Relaxed surfaces of Ca2Si (Fm-3m)

Miller indices refer to the conventional cell with roughly a = 7.2 Å. A slab's termination, or an adsorbate's site, needn't be the most stable one. Unless it was free, the lattice is the bulk crystal's, which may come from another functional.

A (111) slab (8 Ca and 4 Si atoms), relaxed in r2SCAN:
12
Lattice="5.0628 0 0 -2.5314 4.3845 0 0 0 29.4882" pbc="T T F"
Ca 2.531 1.462 7.538
Si 0 0 8.519
Ca 0 2.923 9.578
Ca 0 0 11.64
Si 0 2.923 12.677
Ca 2.531 1.462 13.71
Ca 0 2.923 15.778
Si 2.531 1.462 16.811
Ca 0 0 17.849
Ca 2.531 1.462 19.91
Si 0 0 20.969
Ca 0 2.923 21.95

A (331) slab (18 Ca and 9 Si atoms), relaxed in r2SCAN:
27
Lattice="5.0628 0 0 2.5314 11.0342 0 0 0 28.9821" pbc="T T F"
Ca 2.531 1.916 7.571
Si 5.063 0.185 8.021
Ca 5.063 9.619 8.312
Ca 5.063 5.672 9.193
Si 2.531 4.09 9.635
Ca 5.063 2.313 10.075
Ca 2.531 9.896 10.764
Si 5.063 8.12 11.072
Ca 2.531 6.399 11.579
Ca 2.531 2.914 12.491
Si 5.063 1.163 12.922
Ca 5.063 10.46 13.236
Ca 5.063 6.96 14.028
Si 2.531 5.227 14.491
Ca 5.063 3.494 14.955
Ca 2.531 11.027 15.746
Si 5.063 9.29 16.06
Ca 2.531 7.54 16.491
Ca 2.531 4.055 17.403
Si 5.063 2.334 17.91
Ca 2.531 0.557 18.218
Ca 5.063 8.141 18.907
Si 2.531 6.363 19.347
Ca 5.063 4.781 19.789
Ca 5.063 0.835 20.67
Si 5.063 10.269 20.961
Ca 2.531 8.538 21.411

A (110) slab (24 Ca and 12 Si atoms), relaxed in r2SCAN:
36
Lattice="5.0628 0 0 0 14.3198 0 0 0 30.2085" pbc="T T F"
Ca 2.531 5.426 7.607
Ca 2.531 8.894 7.607
Si 0 7.16 7.668
Ca 0 1.994 10.051
Si 2.531 3.619 10.085
Ca 0 5.439 10.106
Ca 0 8.88 10.106
Si 2.531 10.701 10.085
Ca 0 12.325 10.051
Si 0 0 12.449
Ca 2.531 1.796 12.537
Ca 2.531 12.524 12.537
Ca 2.531 5.376 12.608
Ca 2.531 8.944 12.608
Si 0 7.16 12.653
Ca 0 1.784 15.104
Si 2.531 3.527 15.104
Ca 0 5.353 15.104
Ca 0 8.966 15.104
Si 2.531 10.793 15.104
Ca 0 12.536 15.104
Ca 2.531 5.376 17.601
Si 0 7.16 17.556
Ca 2.531 8.944 17.601
Ca 2.531 1.796 17.671
Ca 2.531 12.524 17.671
Si 0 0 17.759
Si 2.531 3.619 20.123
Ca 0 5.439 20.103
Ca 0 8.88 20.103
Si 2.531 10.701 20.123
Ca 0 1.994 20.158
Ca 0 12.325 20.158
Si 0 7.16 22.541
Ca 2.531 5.426 22.601
Ca 2.531 8.894 22.601
